Relaxed crystal structures

ZrVTe4 (I4/mmm), relaxed in r2SCAN+rVV10:
{"group": "I4/mmm", "cell": {"a": 5.004, "c": 25.418}, "sites": [["Zr", "4d", 0, 0.5, 0.25], ["V", "2a", 0, 0, 0], ["V", "2b", 0, 0, 0.5], ["Te", "4e", 0, 0, 0.1753], ["Te", "4e", 0, 0, 0.3124], ["Te", "8g", 0, 0.5, 0.0592]]}

ZrVTe4 (P2/m), relaxed in r2SCAN+rVV10:
{"group": "P2/m", "cell": {"a": 6.677, "b": 3.819, "c": 6.633, "beta": 89.84}, "sites": [["Zr", "1a", 0, 0, 0], ["V", "1e", 0.5, 0.5, 0], ["Te", "2m", 0.3467, 0, 0.2557], ["Te", "2n", 0.8223, 0.5, 0.2694]]}

ZrVTe4 (Pnma), relaxed in r2SCAN+rVV10:
{"group": "Pnma", "cell": {"a": 23.797, "b": 4.058, "c": 6.977}, "sites": [["Zr", "4c", 0.0615, 0.25, 0.6003], ["V", "4c", 0.3087, 0.25, 0.5782], ["Te", "4c", 0.359, 0.25, 0.9464], ["Te", "4c", 0.1272, 0.25, 0.9423], ["Te", "4c", 0.2591, 0.25, 0.2137], ["Te", "4c", 1.0085, 0.25, 0.2337]]}

ZrVTe4 (P-1), relaxed in r2SCAN+rVV10:
{"group": "P-1", "cell": {"a": 6.974, "b": 6.804, "c": 7.66, "alpha": 75.73, "beta": 91.1, "gamma": 93.01}, "sites": [["V", "1a", 0, 0, 0], ["V", "1e", 0.5, 0.5, 0], ["Zr", "2i", 0.7482, 0.5165, 0.3984], ["Te", "2i", 0.6401, 0.8399, 0.0939], ["Te", "2i", 0.8669, 0.346, 0.0884], ["Te", "2i", 0.4087, 0.2853, 0.3516], ["Te", "2i", 0.08, 0.8068, 0.3602]]}

VTe2 (P-1), relaxed in r2SCAN+rVV10:
{"group": "P-1", "cell": {"a": 6.677, "b": 6.659, "c": 7.3, "alpha": 78.31, "beta": 92.43, "gamma": 91.87}, "sites": [["V", "1a", 0, 0, 0], ["V", "1e", 0.5, 0.5, 0], ["V", "2i", 0.7422, 0.5035, 0.4074], ["Te", "2i", 0.6331, 0.8461, 0.1157], ["Te", "2i", 0.871, 0.3504, 0.0983], ["Te", "2i", 0.4117, 0.2866, 0.352], ["Te", "2i", 0.0672, 0.7945, 0.3644]]}

ZrVTe4 (Pc), relaxed in r2SCAN+rVV10:
{"group": "Pc", "cell": {"a": 6.744, "b": 44.409, "c": 6.832, "beta": 90.03}, "sites": [["V", "2a", -0.0008, 0.0379, 0.0015], ["V", "2a", 0.4992, 0.0379, 0.502], ["V", "2a", 0, 0.1142, 0.5], ["V", "2a", 0.4992, 0.114, 0.0027], ["V", "2a", -0.0064, 0.1893, 0.0042], ["V", "2a", 0.4998, 0.19, 0.5048], ["Zr", "2a", 0.6276, 0.2568, 0.737], ["Zr", "2a", 0.642, 0.2957, 0.2396], ["Zr", "2a", 0.6354, 0.343, 0.7399], ["Zr", "2a", 0.633, 0.3871, 0.2413], ["Zr", "2a", 0.6328, 0.4326, 0.742], ["Zr", "2a", 0.6324, 0.4773, 0.2422], ["Te", "2a", 0.1184, 0.0198, 0.3813], ["Te", "2a", 0.6186, 0.0198, 0.1223], ["Te", "2a", 0.8801, 0.0562, 0.6216], ["Te", "2a", 0.3801, 0.0561, 0.8815], ["Te", "2a", 0.3796, 0.0955, 0.3816], ["Te", "2a", 0.8794, 0.0955, 0.1218], ["Te", "2a", 0.6176, 0.1321, 0.6208], ["Te", "2a", 0.1181, 0.1318, 0.8824], ["Te", "2a", 0.1246, 0.1715, 0.373], ["Te", "2a", 0.6169, 0.1716, 0.1279], ["Te", "2a", 0.8789, 0.2046, 0.6295], ["Te", "2a", 0.3738, 0.2065, 0.8808], ["Te", "2a", 0.3773, 0.2497, 0.4099], ["Te", "2a", 0.883, 0.2497, 0.078], ["Te", "2a", 0.9033, 0.298, 0.5755], ["Te", "2a", 0.3663, 0.2981, 0.9138], ["Te", "2a", 0.3737, 0.3414, 0.4056], ["Te", "2a", 0.8969, 0.3423, 0.078], ["Te", "2a", 0.8981, 0.3874, 0.5764], ["Te", "2a", 0.3695, 0.3871, 0.9074], ["Te", "2a", 0.3696, 0.4324, 0.4075], ["Te", "2a", 0.896, 0.4325, 0.0773], ["Te", "2a", 0.8961, 0.4774, 0.5772], ["Te", "2a", 0.3692, 0.4773, 0.9076]]}

ZrVTe4 (P2/m), relaxed in r2SCAN+rVV10:
{"group": "P2/m", "cell": {"a": 81.504, "b": 4.058, "c": 6.766, "beta": 88}, "sites": [["V", "1a", 0, 0, 0], ["V", "2n", 0.0346, 0.5, 0.4902], ["V", "2m", 0.0691, 0, 0.9805], ["V", "2n", 0.1037, 0.5, 0.4708], ["V", "2m", 0.1383, 0, 0.9613], ["V", "2n", 0.1727, 0.5, 0.4514], ["V", "2m", 0.2078, 0, 0.9442], ["Zr", "2m", 0.2473, 0, 0.5944], ["Zr", "2n", 0.2893, 0.5, 0.576], ["Zr", "2m", 0.3315, 0, 0.5585], ["Zr", "2n", 0.3736, 0.5, 0.543], ["Zr", "2m", 0.4157, 0, 0.5284], ["Zr", "2n", 0.4579, 0.5, 0.5142], ["Zr", "1g", 0.5, 0, 0.5], ["Te", "2m", 0.014, 0, 0.3683], ["Te", "2n", 0.0487, 0.5, 0.1151], ["Te", "2n", 0.0204, 0.5, 0.8654], ["Te", "2m", 0.0832, 0, 0.3487], ["Te", "2m", 0.0551, 0, 0.6122], ["Te", "2n", 0.1179, 0.5, 0.0957], ["Te", "2n", 0.0896, 0.5, 0.8459], ["Te", "2m", 0.1523, 0, 0.3288], ["Te", "2m", 0.1242, 0, 0.5929], ["Te", "2n", 0.1873, 0.5, 0.076], ["Te", "2n", 0.1589, 0.5, 0.8276], ["Te", "2m", 0.2203, 0, 0.3181], ["Te", "2m", 0.1931, 0, 0.5782], ["Te", "2n", 0.231, 0.5, 0.839], ["Te", "2m", 0.2749, 0, 0.8415], ["Te", "2n", 0.3173, 0.5, 0.8246], ["Te", "2n", 0.2607, 0.5, 0.3262], ["Te", "2m", 0.3594, 0, 0.8088], ["Te", "2m", 0.3029, 0, 0.3095], ["Te", "2n", 0.4016, 0.5, 0.7939], ["Te", "2n", 0.3452, 0.5, 0.293], ["Te", "2m", 0.4438, 0, 0.7795], ["Te", "2m", 0.3874, 0, 0.2777], ["Te", "2n", 0.486, 0.5, 0.7653], ["Te", "2n", 0.4297, 0.5, 0.2632], ["Te", "2m", 0.4718, 0, 0.249]]}

ZrVTe4 (P21/m), relaxed in r2SCAN+rVV10:
{"group": "P2_1/m", "cell": {"a": 5.827, "b": 4, "c": 14.061, "beta": 95.07}, "sites": [["Zr", "2e", 0.8217, 0.75, 0.2618], ["V", "2e", 0.2894, 0.25, 0.0506], ["Te", "2e", 0.7931, 0.25, 0.0943], ["Te", "2e", 0.3083, 0.75, 0.1834], ["Te", "2e", 0.6109, 0.25, 0.3831], ["Te", "2e", 0.0905, 0.25, 0.3771]]}

ZrVTe4 (P21/m), relaxed in r2SCAN+rVV10:
{"group": "P2_1/m", "cell": {"a": 13.105, "b": 3.912, "c": 6.621, "beta": 89.35}, "sites": [["Zr", "2e", 0.1337, 0.25, -0.0042], ["V", "2e", 0.3867, 0.75, -0.0008], ["Te", "2e", 0.305, 0.25, 0.2505], ["Te", "2e", 0.9562, 0.25, 0.7324], ["Te", "2e", 0.541, 0.75, 0.2555], ["Te", "2e", 0.2218, 0.75, 0.7288]]}

ZrVTe4 (P-1), relaxed in r2SCAN+rVV10:
{"group": "P-1", "cell": {"a": 6.76, "b": 7.662, "c": 29.433, "alpha": 84.37, "beta": 83.5, "gamma": 64.15}, "sites": [["Zr", "2i", 0.0234, 0.2319, 0.2317], ["Zr", "2i", 0.1532, 0.0992, 0.0998], ["Zr", "2i", 0.2827, 0.9665, 0.9665], ["Zr", "2i", 0.412, 0.8317, 0.8336], ["V", "2i", 0.134, 0.6506, 0.6463], ["V", "2i", 0.2534, 0.5363, 0.5289], ["V", "2i", 0.3699, 0.4182, 0.4108], ["V", "2i", 0.4793, 0.2993, 0.294], ["Te", "2i", 0.0285, 0.5271, 0.2807], ["Te", "2i", 0.0403, 0.9119, 0.182], ["Te", "2i", 0.0807, 0.3811, 0.6014], ["Te", "2i", 0.1021, 0.9595, 0.6893], ["Te", "2i", 0.1376, 0.4167, 0.1477], ["Te", "2i", 0.169, 0.7825, 0.0501], ["Te", "2i", 0.1961, 0.2675, 0.484], ["Te", "2i", 0.222, 0.8447, 0.5712], ["Te", "2i", 0.2664, 0.2834, 0.016], ["Te", "2i", 0.2972, 0.6498, 0.9184], ["Te", "2i", 0.3165, 0.1444, 0.3671], ["Te", "2i", 0.339, 0.7273, 0.4534], ["Te", "2i", 0.3954, 0.1511, 0.8838], ["Te", "2i", 0.4264, 0.5169, 0.7866], ["Te", "2i", 0.4561, 0.6071, 0.3352], ["Te", "2i", 0.4778, 0.9886, 0.2485]]}
